Relaxed structures from a DFT study of these cases:
- an O vacancy with added N near the interface of amorphous SiO2 on amorphous InGaZnO4
- an O vacancy near the interface of amorphous SiO2 on amorphous InGaZnO4

They can include metastable forms and reference structures, such as a clean host or a free molecule. Learned potentials proposed many of the starting structures, and made any amorphous part.

A periodic cell (Ga20In20NO149Si35Zn20, charge +3), relaxed in r2SCAN:
245
Lattice="11 0 0 0 11 0 0 0 26.3236" pbc="T T T"
O 6.847 4.567 0.034
Si 9.345 10.069 0.089
O 7.672 10.108 0.179
O 4.582 10.325 0.208
Zn 8.774 2.058 0.301
O 6.719 1.923 0.384
O 9.936 0.539 0.52
Zn 0.543 5.794 0.453
O 1.629 7.454 0.524
Ga 6.19 0.177 0.621
O 1.962 2.457 0.676
O 4.623 3.712 0.658
O 1.83 10.331 0.679
In 5.449 5.861 0.991
O 9.638 5.91 1.1
O 6.818 7.455 1.097
O 10.017 9.002 1.111
In 0.832 0.932 1.575
Ga 0.933 8.727 1.835
O 9.214 3.083 1.89
Zn 2.968 3.81 1.89
In 8.755 7.517 2.013
O 1.169 4.823 2.114
O 5.992 10.992 2.413
Zn 4.444 9.628 2.586
Ga 10.634 3.906 2.667
O 4.355 5.587 2.711
O 2.595 8.685 2.822
Zn 7.909 2.545 3.088
O 10.892 7.619 3.096
O 0.493 10.446 3.092
O 3.362 0.196 3.15
O 0.498 2.276 3.318
O 3.406 2.974 3.643
O 6.183 3.029 3.571
In 4.877 1.418 3.744
Zn 3.634 7.212 3.677
O 8.146 8.693 3.665
Zn 7.304 10.401 3.728
Ga 5.516 4.727 3.901
Zn 0.765 6.054 3.925
O 7.033 5.797 3.984
Ga 2.117 10.211 4.05
O 8.421 1.014 4.159
O 10.205 4.822 4.201
O 5.09 8.462 4.168
In 10.481 0.791 4.606
Ga 1.936 2.536 4.614
In 9.94 8.402 4.826
O 2.382 6.409 4.887
Zn 6.795 7.601 4.889
O 5.961 0.113 5.082
O 1.673 0.841 5.339
In 8.495 5.109 5.369
O 4.76 4.86 5.553
O 2.417 9.315 5.606
O 1.621 3.875 5.837
O 10.303 10.139 5.808
O 8.586 7.145 5.914
Zn 4.872 9.519 5.863
In 7.292 1.377 6.149
O 0.18 7.255 6.126
O 10.167 2.193 6.21
Ga 3.001 5.135 6.181
O 7.392 3.577 6.358
Ga 1.899 7.784 6.474
Zn 10.984 3.838 6.854
O 6.135 8.205 6.866
O 5.401 2.071 6.972
Ga 5.491 3.931 7.007
N 9.242 1.511 7.1
O 9.505 5.052 7.332
In 1.914 10.742 7.252
O 3.074 6.641 7.362
O 4.056 10.293 7.423
Ga 9.916 7.014 7.49
O 3.675 4.131 7.71
Zn 9.808 10.52 7.657
O 7.281 10.928 7.893
Ga 4.494 0.924 8.017
Zn 5.229 6.782 8.003
Ga 7.325 9.018 8.026
O 6.355 5.177 8.075
O 9.144 8.656 8.15
O 1.601 8.817 8.188
O 9.118 2.324 8.255
Ga 7.957 4.055 8.318
O 2.76 1.414 8.494
O 0.351 0.217 8.646
Ga 2.563 3.232 8.773
O 0.71 3.549 8.823
O 0.191 6.521 8.853
Ga 6.986 0.942 9.438
Zn 10.663 1.849 9.428
In 2.252 7.126 9.385
O 6.881 2.824 9.53
Ga 10.683 4.974 9.63
O 4.401 7.574 9.554
O 5.133 0.563 9.752
O 6.872 8.916 9.818
O 8.849 4.792 9.862
Zn 0.905 9.638 9.955
In 4.857 9.462 10.165
O 3.435 3.121 10.453
Zn 5.369 3.699 10.503
O 3.107 5.758 10.706
O 6.086 5.519 10.865
O 2.936 10.082 10.862
O 7.816 0.431 10.951
In 3.112 1.107 10.969
O 10.363 10.21 10.96
In 8.481 9.339 11.108
O 9.894 2.28 11.244
Ga 7.891 5.651 11.246
O 1.367 8.062 11.166
O 0.414 4.952 11.322
Ga 4.645 6.55 11.364
Zn 2.296 4.309 11.599
O 8.844 7.167 11.689
In 7.87 2.348 11.834
O 1.294 1.566 11.92
Ga 10.667 0.703 12.021
O 5.764 2.429 12.124
O 4.794 8.35 12.099
In 0.255 6.843 12.436
Zn 10.421 3.813 12.551
O 7.862 4.341 12.58
In 2.697 8.894 12.802
O 3.613 1.175 13.026
O 7.62 9.339 13.035
O 4.541 5.564 13.132
Si 5.158 1.506 13.406
O 5.919 0.073 13.497
O 2.355 4.155 13.526
O 2.221 6.833 13.473
O 9.893 10.936 13.521
Ga 5.787 9.054 13.597
O 10.239 5.46 13.657
Zn 8.53 7.702 13.665
O 10.413 8.296 13.712
O 1.343 10.13 13.784
In 6.117 4.222 13.892
Zn 7.856 0.044 14.018
O 8.232 1.965 14.004
In 1.922 2.057 13.997
O 10.817 2.564 13.977
Si 3.113 5.558 13.985
Si 10.836 9.773 14.224
O 6.595 7.554 14.456
O 4.109 9.155 14.526
O 5.271 2.512 14.63
Si 9.5 2.444 14.94
Si 9.812 5.374 15.216
O 9.166 3.924 15.514
O 8.683 6.552 15.458
O 6.442 5.146 15.626
O 3.443 5.618 15.555
Si 7.026 6.607 15.715
O 10.375 9.874 15.784
O 2.139 1.979 15.962
O 0.114 5.635 16.108
Si 4.099 9.643 16.101
O 9.828 1.444 16.156
O 5.429 10.561 16.227
O 7.915 10.769 16.399
O 2.782 10.468 16.491
Si 9.537 10.934 16.67
Si 2.487 0.95 17.129
O 4.404 3.68 17.054
Si 3.614 5.069 17.076
O 6.7 7.305 17.122
O 4.301 8.425 17.126
Si 6.528 0.152 17.24
O 6.317 1.744 17.414
Si 0.61 5.495 17.634
O 2.115 4.912 17.686
Si 5.301 7.444 17.938
O 3.795 1.365 18.013
Si 4.964 2.485 17.962
O 4.485 6.059 18.024
O 1.256 0.85 18.162
O 9.889 10.729 18.215
O 0.576 6.986 18.267
O 10.578 4.544 18.436
O 6.503 10.463 18.704
Si 10.924 0.692 19.031
O 10.096 2.063 19.213
O 5.33 3.078 19.432
O 5.77 8.036 19.381
O 2.6 8.077 19.595
Si 10.343 3.568 19.698
Si 1.133 7.393 19.715
Si 5.877 9.582 19.91
O 4.341 9.943 20.29
O 3.134 4.133 20.431
O 0.3 0.08 20.465
O 0.156 8.45 20.454
O 0.659 3.532 20.631
O 9.072 4.073 20.588
O 1.268 6.067 20.624
Si 4.702 3.881 20.668
Si 3.332 8.811 20.845
O 5.355 5.356 20.9
Si 1.749 4.607 21.085
Si 0.627 9.753 21.305
O 6.689 9.789 21.291
O 4.045 7.648 21.745
O 2.191 9.58 21.695
O 4.896 3.022 22.031
Si 5.026 6.411 22.082
Si 8.783 3.986 22.168
O 7.49 3.09 22.51
O 6.443 7.026 22.535
O 1.895 4.675 22.7
O 10.846 9.856 22.701
O 8.886 8.105 22.823
Si 6.747 10.416 22.798
O 6.054 0.873 22.902
O 10.134 3.446 22.886
O 8.562 5.456 22.851
Si 6.069 2.474 22.983
O 8.335 10.673 23.076
Si 7.899 6.889 23.172
O 4.365 5.542 23.322
Si 9.439 9.539 23.359
Si 2.926 5.02 23.875
O 6.11 9.481 23.95
Si 10.532 3.47 24.443
O 5.738 2.935 24.523
O 0.67 2.351 24.733
O 2.959 3.658 24.799
O 2.388 6.277 24.771
O 7.711 6.888 24.809
O 2.855 9.04 25.048
O 9.709 9.521 24.957
O 2.887 0.883 25.123
O 10.856 4.934 25.114
O 9.078 3.187 25.174
Si 2.171 2.35 25.366
In 6.325 8.373 25.597
In 8.716 5.259 25.708
Si 2.818 7.538 25.694
Si 3.037 10.436 25.886
Si 5.901 3.248 26.089
O 4.388 7.284 26.165

A periodic cell (Ga20In20NO149Si35Zn20, charge +4, net moment 1 μB), relaxed in r2SCAN:
245
Lattice="11 0 0 0 11 0 0 0 26.3236" pbc="T T T"
O 6.779 4.493 0.002
Si 9.328 10.097 0.145
O 7.652 10.03 0.283
O 6.625 1.858 0.367
Zn 0.491 5.709 0.474
O 4.495 10.301 0.509
Zn 8.661 2.163 0.638
O 4.525 3.684 0.65
O 1.597 7.381 0.628
Ga 6.183 0.128 0.714
O 1.792 2.413 0.744
O 9.793 0.552 0.759
In 5.37 5.787 0.891
O 1.746 10.312 0.861
O 9.612 5.933 1.057
O 6.731 7.414 1.118
O 10.038 8.989 1.116
In 0.708 0.883 1.751
Zn 2.837 3.709 1.891
In 8.706 7.486 1.945
Ga 0.884 8.679 1.905
O 9.094 3.245 2.171
O 1.075 4.781 2.2
O 6.143 0.054 2.579
Zn 4.483 9.595 2.562
O 4.38 5.617 2.682
Ga 10.678 3.743 2.911
O 2.542 8.629 2.891
O 6.129 3.127 3.1
O 10.848 7.557 3.198
O 3.507 0.076 3.334
O 0.386 2.105 3.408
O 0.471 10.312 3.365
Zn 7.813 10.595 3.381
O 8.247 8.774 3.544
In 4.878 1.583 3.591
Zn 7.933 2.795 3.598
O 3.232 2.914 3.58
Zn 3.564 7.128 3.574
Ga 5.667 4.782 3.725
O 7.213 5.854 3.789
Zn 0.835 6.006 3.821
O 5.054 8.399 4.088
Ga 2.195 10.111 4.145
O 8.537 1.057 4.39
O 10.389 4.708 4.548
Zn 6.777 7.647 4.479
In 10.688 0.773 4.904
O 2.399 6.303 4.924
In 9.947 8.422 4.9
Ga 2.645 2.228 5.176
O 4.944 4.8 5.406
In 8.511 5.346 5.443
O 1.745 0.62 5.51
O 7.545 3.505 5.523
O 6.825 10.201 5.572
O 4.412 1.764 5.709
O 2.563 9.108 5.698
O 8.296 7.402 5.878
Zn 4.61 8.897 5.934
O 9.832 10.141 6.046
Ga 3.247 5.069 6.14
O 2.001 3.66 6.197
O 0.088 7.121 6.234
In 8.234 1.694 6.447
Zn 0.062 3.941 6.377
O 10.278 2.178 6.505
Ga 1.871 7.571 6.484
N 7.559 10.123 6.481
Ga 5.829 3.752 6.688
O 5.871 7.754 6.9
O 4.438 10.247 7.321
O 6.372 2.08 7.354
O 9.505 4.992 7.38
O 3.062 6.457 7.399
In 2.265 10.558 7.436
Ga 4.817 1.08 7.51
O 6.722 5.161 7.645
Ga 7.535 8.153 7.582
O 4.202 4.161 7.745
Ga 10.339 6.704 7.908
Zn 5.109 6.353 8.102
Zn 9.939 10.099 8.114
O 3.107 1.475 8.183
O 1.568 8.578 8.16
O 8.691 0.795 8.302
O 0.569 0.132 8.431
O 9.256 8.133 8.355
Zn 10.678 1.822 8.521
Ga 2.753 3.265 8.483
O 0.905 3.425 8.724
Ga 8.047 4.465 8.662
O 0.453 6.102 9.201
O 7.036 9.074 9.201
O 5.515 0.626 9.397
In 4.979 9.551 9.386
Ga 7.282 1.154 9.485
In 2.352 7.075 9.483
O 4.509 7.559 9.525
O 7.241 3.082 9.686
O 3.034 10.198 9.938
Ga 10.896 4.378 10.009
Zn 1.106 9.671 9.994
O 9.068 5.026 10.058
O 3.522 3.12 10.283
O 10.227 10.103 10.335
O 10.058 2.499 10.537
Zn 5.439 3.721 10.528
In 3.147 1.091 10.639
O 6.214 5.661 10.683
O 3.303 5.764 10.75
In 8.451 9.128 10.741
O 8.142 0.686 11.092
Ga 10.45 0.748 11.299
O 1.535 8.191 11.259
Ga 7.943 5.793 11.375
Ga 4.775 6.686 11.362
O 1.259 1.117 11.635
Zn 2.594 4.244 11.588
O 0.672 4.837 11.587
In 8.194 2.77 11.734
O 8.997 7.242 11.662
O 5.939 2.437 11.965
O 4.717 8.423 12.128
In 0.232 6.87 12.273
O 7.535 9.297 12.597
O 3.694 1.155 12.689
O 7.779 4.569 12.706
In 2.76 8.745 13.028
O 10 10.964 12.975
Zn 7.936 0.175 13.112
O 4.649 5.643 13.141
Si 5.218 1.547 13.184
O 5.968 0.111 13.407
Zn 0.557 4.162 13.479
O 2.509 4.168 13.538
O 2.207 6.788 13.506
O 10.465 8.384 13.538
Ga 5.79 9.191 13.521
O 10.345 5.628 13.741
Zn 8.571 7.948 13.652
In 1.819 1.316 13.765
O 8.339 2.014 13.753
O 1.378 10.176 13.827
O 10.933 2.469 13.976
In 6.141 4.253 14.031
Si 3.219 5.594 13.99
Si 10.767 9.906 13.963
O 5.244 2.512 14.453
O 6.767 7.896 14.541
O 4.141 9.239 14.588
Si 9.51 2.468 14.807
Si 9.779 5.45 15.249
O 9.123 3.968 15.32
O 10.083 10.054 15.418
O 8.719 6.664 15.506
O 2.303 1.843 15.632
O 6.412 5.404 15.611
O 3.494 5.71 15.561
Si 7.073 6.826 15.757
O 9.64 1.517 16.088
O 0.07 5.511 16.19
Si 4.102 9.686 16.189
O 5.389 10.636 16.336
O 2.741 10.45 16.576
Si 9.439 10.987 16.588
O 7.863 10.723 16.728
Si 2.51 1.026 16.996
O 4.494 3.748 16.961
Si 3.658 5.113 17.068
O 6.716 7.435 17.195
O 4.277 8.431 17.168
Si 6.469 0.194 17.4
O 6.324 1.805 17.501
O 2.16 4.88 17.657
Si 0.621 5.379 17.701
O 3.772 1.473 17.919
O 1.244 1.19 17.98
Si 4.957 2.568 17.951
Si 5.296 7.484 17.996
O 10.15 10.671 17.986
O 4.515 6.076 18.053
O 0.526 6.862 18.341
O 10.653 4.369 18.508
Si 0.036 0.68 18.896
O 6.273 10.566 18.887
O 10.065 1.914 19.295
O 5.215 3.191 19.427
O 5.696 8.059 19.459
Si 10.338 3.42 19.779
Si 0.99 7.294 19.817
O 2.493 7.912 19.766
Si 5.709 9.589 20.038
O 0.562 10.958 20.232
O 4.159 9.866 20.431
O 3.047 4.276 20.47
O 0.009 8.397 20.479
O 9.05 3.958 20.63
Si 4.605 3.948 20.697
O 0.632 3.392 20.753
O 0.998 5.976 20.753
O 5.323 5.378 21.02
Si 3.196 8.702 21
Si 1.637 4.564 21.177
Si 0.536 9.725 21.259
O 6.519 9.732 21.433
O 3.969 7.602 21.923
O 2.018 9.415 21.851
O 4.763 3.029 22.024
Si 8.701 3.955 22.2
Si 4.972 6.381 22.236
O 10.61 10.061 22.528
O 7.352 3.142 22.554
O 6.372 7.025 22.731
O 1.828 4.625 22.784
O 8.545 5.476 22.805
O 5.895 0.89 22.883
O 8.824 8.16 22.931
Si 6.575 10.433 22.9
Si 5.931 2.487 22.984
O 9.985 3.357 22.992
Si 7.892 6.884 23.228
O 8.148 10.7 23.207
Si 9.34 9.643 23.382
O 4.304 5.479 23.453
Si 2.84 4.974 23.966
O 5.921 9.591 24.13
O 5.587 2.9 24.53
Si 10.448 3.329 24.529
O 0.604 2.212 24.75
O 2.293 6.258 24.834
O 2.83 3.62 24.901
O 7.754 6.847 24.875
O 9.74 9.711 24.969
O 10.815 4.802 25.166
O 2.782 9.046 25.212
O 2.866 0.844 25.295
O 9.039 3.055 25.345
Si 2.07 2.288 25.449
In 6.313 8.3 25.594
In 8.681 5.158 25.737
Si 2.751 7.505 25.763
Si 5.803 3.181 26.09
Si 2.971 10.414 26.078
O 4.337 7.257 26.158

A periodic cell (Ga20In20NO149Si35Zn20, charge +2, net moment 1 μB), relaxed in r2SCAN:
245
Lattice="11 0 0 0 11 0 0 0 26.3236" pbc="T T T"
Si 9.319 10.096 0.162
O 7.643 10.053 0.258
O 6.672 1.871 0.369
O 4.584 10.285 0.413
Zn 0.474 5.731 0.528
Zn 8.704 2.177 0.642
O 4.558 3.68 0.601
O 1.574 7.408 0.558
O 9.84 0.565 0.674
O 1.885 2.449 0.731
Ga 6.216 0.159 0.775
O 1.821 10.334 0.802
In 5.388 5.784 0.91
O 9.58 5.968 1.026
O 6.72 7.427 1.138
O 9.998 9.004 1.162
In 0.763 0.888 1.68
Ga 0.885 8.671 1.911
Zn 2.876 3.756 1.95
In 8.686 7.484 2.007
O 9.056 3.263 2.182
O 1.062 4.788 2.22
O 6.133 0 2.602
O 4.314 5.508 2.648
Zn 4.58 9.513 2.629
Ga 10.661 3.736 2.9
O 2.559 8.569 2.85
O 6.103 3.052 3.101
O 10.847 7.526 3.146
O 0.543 10.298 3.236
O 3.568 0.007 3.329
O 0.392 2.094 3.327
Zn 7.908 2.66 3.59
O 3.262 2.855 3.595
Zn 3.576 7.071 3.601
In 4.903 1.501 3.706
Ga 5.59 4.692 3.747
O 8.183 8.618 3.69
Zn 7.589 10.427 3.733
O 7.1 5.792 3.888
Zn 0.794 6.005 3.917
O 5.055 8.274 4.088
Ga 2.219 10.062 4.083
O 8.579 0.965 4.309
O 10.343 4.659 4.538
In 10.684 0.753 4.805
Zn 6.765 7.551 4.774
O 2.422 6.244 4.931
In 9.975 8.398 4.876
Ga 2.645 2.257 5.202
O 1.764 0.642 5.441
O 4.877 4.696 5.425
In 8.4 5.141 5.447
O 6.45 10.258 5.471
O 7.44 3.286 5.556
O 2.653 9.129 5.648
O 4.403 1.793 5.833
Zn 4.759 9.082 5.934
O 8.638 7.133 6.007
O 10.257 10.084 5.993
O 0.226 7.171 6.123
O 1.901 3.641 6.205
Ga 3.208 5.025 6.201
Zn 10.957 3.864 6.335
O 10.203 2.086 6.442
In 8.139 1.418 6.451
Ga 1.966 7.608 6.483
N 7.329 10.366 6.494
Ga 5.703 3.566 6.7
O 6.072 7.792 6.779
In 2.193 10.58 7.295
O 9.435 4.859 7.39
O 3.164 6.485 7.385
O 6.332 1.979 7.541
Ga 10.034 6.834 7.538
O 4.346 10.183 7.542
O 6.591 5.034 7.616
Ga 7.426 8.74 7.65
Ga 4.769 0.993 7.684
O 4.057 4.027 7.73
Zn 5.228 6.477 8.013
Zn 10 10.13 7.98
O 1.712 8.672 8.159
O 3.011 1.376 8.312
O 9.181 8.361 8.288
Zn 10.637 1.776 8.408
O 0.594 0.11 8.502
O 8.773 0.87 8.451
Ga 2.641 3.179 8.531
Ga 7.941 4.421 8.658
O 0.763 3.376 8.791
O 0.366 6.285 8.772
In 2.324 7.064 9.408
O 6.968 9.27 9.396
Ga 7.212 1.152 9.521
O 4.527 7.571 9.476
O 5.376 0.667 9.596
Ga 10.848 4.775 9.672
In 4.894 9.572 9.73
O 7.188 3.079 9.776
O 9.008 5.078 9.989
Zn 1.08 9.687 9.985
O 3.463 3.136 10.301
Zn 5.37 3.746 10.508
O 3.016 10.112 10.649
O 10.309 10.242 10.582
O 6.204 5.644 10.653
O 3.275 5.762 10.679
In 3.147 1.14 10.786
In 8.476 9.322 10.853
O 1.44 8.103 11.147
O 7.948 0.63 11.165
O 9.951 2.597 11.243
O 0.615 5.005 11.312
Ga 4.764 6.661 11.302
Ga 7.933 5.815 11.371
Ga 10.511 0.836 11.554
Zn 2.486 4.285 11.562
O 8.938 7.301 11.671
O 1.277 1.409 11.767
In 7.979 2.712 11.877
O 4.829 8.434 12.021
O 5.812 2.539 12.085
In 0.304 6.872 12.406
Zn 10.868 3.784 12.637
O 7.711 4.619 12.733
In 2.784 8.931 12.745
O 3.657 1.204 12.846
O 7.588 9.346 12.754
O 4.577 5.648 13.086
O 9.98 0.008 13.175
Zn 7.93 0.198 13.288
Si 5.177 1.568 13.308
O 5.94 0.135 13.424
O 2.368 4.208 13.458
O 2.25 6.915 13.45
Ga 5.809 9.176 13.512
O 10.315 5.472 13.616
Zn 8.586 7.899 13.639
O 10.496 8.403 13.614
O 1.417 10.261 13.764
In 1.825 1.564 13.881
O 8.28 2.024 13.931
Si 3.116 5.597 13.916
In 6.019 4.298 13.999
Si 10.844 9.921 14.047
O 10.909 2.546 14.085
O 6.688 7.797 14.501
O 4.125 9.253 14.478
O 5.253 2.518 14.583
Si 9.503 2.481 14.92
Si 9.818 5.409 15.157
O 9.132 3.977 15.435
O 8.723 6.629 15.373
O 3.464 5.642 15.492
O 6.416 5.335 15.64
O 10.287 10.051 15.567
Si 7.079 6.762 15.703
O 2.264 1.891 15.795
O 0.078 5.619 16.124
Si 4.118 9.671 16.078
O 9.706 1.52 16.191
O 5.415 10.616 16.247
O 2.78 10.434 16.543
O 7.903 10.71 16.614
Si 9.495 10.978 16.635
O 4.434 3.714 16.996
Si 3.635 5.103 17.015
O 4.334 8.407 17.043
Si 2.528 0.971 17.07
O 6.774 7.394 17.153
Si 6.504 0.176 17.296
O 6.338 1.784 17.422
O 2.138 4.938 17.638
Si 0.605 5.453 17.635
Si 4.977 2.528 17.929
Si 5.329 7.468 17.906
O 3.815 1.406 17.97
O 4.519 6.076 17.974
O 1.289 1.03 18.1
O 10.059 10.687 18.11
O 0.523 6.932 18.297
O 10.633 4.454 18.466
O 6.347 10.542 18.786
Si 0 0.684 18.977
O 10.089 1.99 19.275
O 5.304 3.13 19.405
O 5.709 8.058 19.374
Si 10.357 3.5 19.743
O 2.536 8.004 19.659
Si 1.056 7.341 19.753
Si 5.777 9.587 19.951
O 0.439 0.011 20.37
O 3.109 4.177 20.424
O 4.239 9.899 20.369
O 0.077 8.405 20.482
O 9.1 4.034 20.648
O 0.663 3.454 20.695
Si 4.673 3.892 20.66
O 1.156 6.012 20.663
O 5.349 5.347 20.94
Si 3.263 8.737 20.914
Si 1.72 4.578 21.115
Si 0.581 9.716 21.304
O 6.604 9.739 21.335
O 4.014 7.594 21.803
O 2.108 9.456 21.789
O 4.852 3 22.003
Si 5.014 6.375 22.141
Si 8.765 3.949 22.222
O 7.438 3.084 22.524
O 6.434 7.003 22.575
O 10.733 9.933 22.647
O 1.891 4.657 22.72
Si 6.656 10.387 22.832
O 5.978 0.85 22.871
O 8.555 5.43 22.915
O 8.877 8.097 22.926
Si 6.012 2.449 22.972
O 10.063 3.362 22.993
O 8.236 10.649 23.13
Si 7.883 6.872 23.232
O 4.357 5.498 23.379
Si 9.389 9.569 23.408
Si 2.894 5.006 23.915
O 6.01 9.477 24.003
O 5.671 2.885 24.508
Si 10.504 3.357 24.544
O 0.669 2.248 24.763
O 2.891 3.65 24.84
O 2.348 6.298 24.758
O 7.665 6.865 24.86
O 9.715 9.633 25
O 10.856 4.836 25.169
O 2.839 9.06 25.164
O 2.94 0.876 25.26
O 9.088 3.078 25.342
Si 2.152 2.325 25.44
In 6.279 8.363 25.642
In 8.689 5.193 25.693
Si 2.764 7.524 25.733
Si 3.044 10.431 26.034
Si 5.851 3.184 26.077
O 4.338 7.255 26.171
O 6.81 4.507 26.31

A periodic cell (Ga20In20NO149Si35Zn20, charge +3), relaxed in r2SCAN:
245
Lattice="11 0 0 0 11 0 0 0 26.3236" pbc="T T T"
Si 9.308 10.112 0.148
O 7.633 10.05 0.279
O 6.626 1.875 0.369
Zn 0.481 5.741 0.47
O 4.501 10.311 0.469
Zn 8.656 2.178 0.64
O 4.517 3.692 0.626
O 1.584 7.409 0.583
Ga 6.172 0.15 0.723
O 9.797 0.576 0.711
O 1.82 2.447 0.73
O 1.746 10.335 0.819
In 5.354 5.795 0.89
O 9.602 5.963 1.045
O 6.725 7.41 1.107
O 10.018 9.011 1.12
In 0.714 0.912 1.71
Zn 2.826 3.754 1.917
Ga 0.872 8.698 1.883
In 8.692 7.5 1.964
O 9.04 3.306 2.145
O 1.057 4.819 2.193
O 6.098 0.062 2.572
Zn 4.485 9.601 2.568
O 4.324 5.603 2.659
Ga 10.634 3.792 2.87
O 2.528 8.636 2.861
O 6.099 3.146 3.096
O 10.841 7.583 3.165
O 3.49 0.099 3.295
O 0.356 2.15 3.34
O 0.478 10.342 3.308
Zn 7.714 10.58 3.474
In 4.861 1.595 3.609
Zn 7.911 2.813 3.602
O 3.216 2.933 3.596
Zn 3.549 7.136 3.585
O 8.222 8.766 3.551
Ga 5.616 4.796 3.73
O 7.136 5.891 3.838
Zn 0.811 6.045 3.84
O 5.024 8.391 4.068
Ga 2.187 10.127 4.104
O 8.549 1.075 4.302
O 10.318 4.761 4.499
Zn 6.767 7.695 4.613
In 10.667 0.804 4.825
O 2.393 6.296 4.932
In 9.949 8.475 4.867
Ga 2.636 2.269 5.201
O 4.908 4.785 5.413
O 6.789 10.096 5.434
O 1.729 0.658 5.473
O 7.515 3.447 5.535
In 8.406 5.34 5.471
O 4.404 1.79 5.742
O 2.589 9.146 5.656
O 8.402 7.407 5.921
Zn 4.661 8.982 5.919
O 9.926 10.187 6.026
O 1.923 3.682 6.208
Zn 10.977 3.966 6.243
Ga 3.226 5.065 6.184
O 0.143 7.215 6.162
In 8.178 1.53 6.426
O 10.224 2.196 6.416
N 7.503 10.3 6.427
Ga 1.924 7.606 6.479
Ga 5.783 3.692 6.669
O 5.966 7.82 6.824
O 6.368 2.069 7.41
O 9.487 5.025 7.359
O 3.159 6.516 7.378
O 4.425 10.252 7.378
In 2.252 10.585 7.354
Ga 7.564 8.498 7.518
Ga 4.811 1.082 7.577
O 6.67 5.119 7.621
O 4.121 4.089 7.715
Ga 10.244 6.816 7.74
Zn 5.206 6.47 8.042
Zn 9.978 10.148 8.106
O 3.071 1.438 8.213
O 1.672 8.645 8.151
Zn 10.716 1.809 8.328
O 9.28 8.271 8.342
O 8.807 0.924 8.4
O 0.61 0.134 8.452
Ga 2.709 3.221 8.521
Ga 7.992 4.464 8.67
O 0.833 3.357 8.823
O 0.51 6.208 8.914
O 7.057 9.206 9.247
O 5.504 0.673 9.442
Ga 7.301 1.165 9.518
In 2.401 7.128 9.46
O 4.57 7.584 9.519
In 4.984 9.595 9.475
O 7.243 3.092 9.75
Ga 10.921 4.674 9.779
O 9.079 5.068 10.001
Zn 1.129 9.702 10.027
O 3.074 10.167 10.196
O 3.513 3.108 10.295
O 10.286 10.192 10.449
Zn 5.426 3.716 10.533
In 3.146 1.103 10.744
O 6.236 5.639 10.688
O 3.319 5.752 10.679
In 8.479 9.216 10.793
O 8.053 0.621 11.143
O 10.017 2.602 11.258
Ga 4.785 6.651 11.347
O 1.519 8.152 11.252
O 0.682 4.959 11.394
Ga 7.97 5.773 11.4
Ga 10.476 0.787 11.488
Zn 2.57 4.268 11.576
O 1.281 1.229 11.741
O 9.001 7.249 11.675
In 8.038 2.692 11.903
O 5.87 2.435 12.033
O 4.742 8.368 12.145
In 0.286 6.839 12.396
Zn 10.966 3.749 12.739
O 7.555 9.269 12.665
O 3.69 1.126 12.79
O 7.711 4.58 12.753
In 2.77 8.752 12.995
O 4.555 5.55 13.106
O 9.988 10.909 13.095
Zn 7.949 0.123 13.234
Si 5.207 1.509 13.27
O 5.969 0.077 13.446
O 2.371 4.081 13.467
O 2.199 6.769 13.519
Ga 5.803 9.142 13.543
O 10.312 5.433 13.628
O 10.503 8.344 13.643
Zn 8.589 7.891 13.653
O 1.417 10.193 13.834
In 1.855 1.464 13.864
O 8.31 1.944 13.922
In 6.037 4.265 14.047
Si 3.105 5.47 13.959
Si 10.828 9.874 14.049
O 10.933 2.442 14.112
O 5.26 2.475 14.535
O 6.752 7.834 14.56
O 4.143 9.209 14.583
Si 9.513 2.418 14.931
Si 9.824 5.363 15.173
O 9.133 3.924 15.412
O 8.741 6.586 15.408
O 3.468 5.559 15.521
O 10.212 10.028 15.537
O 6.405 5.353 15.651
Si 7.107 6.759 15.749
O 2.367 1.819 15.754
O 0.096 5.544 16.129
O 9.682 1.485 16.222
Si 4.128 9.643 16.18
O 5.408 10.61 16.316
O 2.775 10.385 16.63
O 7.893 10.671 16.696
Si 9.479 10.941 16.661
O 4.457 3.671 17.014
Si 2.547 0.952 17.08
Si 3.647 5.053 17.057
O 4.354 8.378 17.133
O 6.794 7.362 17.208
Si 6.501 0.15 17.373
O 6.346 1.759 17.502
O 2.147 4.897 17.671
Si 0.609 5.401 17.651
O 1.268 1.09 18.049
O 3.81 1.385 18.014
Si 4.977 2.502 17.984
O 4.538 6.028 18.006
Si 5.351 7.42 17.97
O 10.111 10.634 18.103
O 0.506 6.885 18.301
O 10.633 4.396 18.466
O 6.327 10.505 18.853
Si 0.025 0.666 18.96
O 10.077 1.937 19.288
O 5.271 3.136 19.45
O 5.723 8.006 19.441
Si 10.343 3.451 19.747
O 2.503 7.938 19.695
Si 1.005 7.311 19.765
Si 5.747 9.542 20.004
O 0.523 10.994 20.331
O 3.08 4.244 20.443
O 4.199 9.843 20.384
O 0.036 8.405 20.463
O 9.064 3.979 20.62
O 0.645 3.423 20.71
Si 4.634 3.913 20.693
O 1.053 5.992 20.698
Si 3.222 8.689 20.943
O 5.353 5.344 20.999
Si 1.67 4.575 21.134
Si 0.563 9.708 21.285
O 6.549 9.707 21.401
O 2.066 9.402 21.82
O 3.979 7.567 21.852
O 4.771 3.011 22.033
Si 8.715 3.953 22.19
Si 4.991 6.364 22.197
O 7.369 3.127 22.533
O 10.679 9.983 22.596
O 1.849 4.648 22.741
O 6.385 7.021 22.679
O 8.544 5.464 22.811
O 5.93 0.872 22.862
O 8.835 8.138 22.918
Si 6.613 10.415 22.864
Si 5.953 2.469 22.979
O 10 3.359 22.983
O 8.191 10.688 23.145
Si 7.888 6.876 23.219
O 4.323 5.482 23.425
Si 9.355 9.612 23.386
Si 2.851 4.995 23.933
O 5.969 9.561 24.087
O 5.608 2.882 24.522
Si 10.451 3.349 24.526
O 0.613 2.239 24.75
O 2.304 6.288 24.785
O 2.838 3.644 24.867
O 7.729 6.847 24.859
O 9.702 9.685 24.978
O 10.813 4.826 25.157
O 2.792 9.067 25.177
O 2.876 0.87 25.27
O 9.042 3.072 25.339
Si 2.087 2.317 25.437
In 6.311 8.318 25.602
In 8.671 5.172 25.74
Si 2.75 7.528 25.732
Si 2.978 10.435 26.048
Si 5.802 3.19 26.082
O 4.331 7.269 26.142
O 6.767 4.51 26.307
